Relaxed crystal structures

Sr16Fe16O47 (I4/mmm), relaxed in r2SCAN+U:
{"group": "I4/mmm", "cell": {"a": 10.922, "c": 15.41}, "sites": [["Sr", "8i", 0.2493, 0, 0], ["Sr", "8j", 0.2412, 0.5, 0], ["Sr", "16n", 0, 0.252, 0.249], ["Fe", "4e", 0, 0, 0.1234], ["Fe", "4e", 0, 0, 0.3675], ["Fe", "8g", 0, 0.5, 0.1254], ["Fe", "16m", 0.2497, 0.2497, 0.1244], ["O", "2a", 0, 0, 0], ["O", "4c", 0, 0.5, 0], ["O", "4d", 0, 0.5, 0.25], ["O", "4e", 0, 0, 0.2468], ["O", "8f", 0.25, 0.25, 0.25], ["O", "8h", 0.248, 0.248, 0], ["O", "16m", 0.1197, 0.1197, 0.3834], ["O", "16m", 0.1232, 0.1232, 0.1251], ["O", "32o", 0.1245, 0.3751, 0.3745]]}
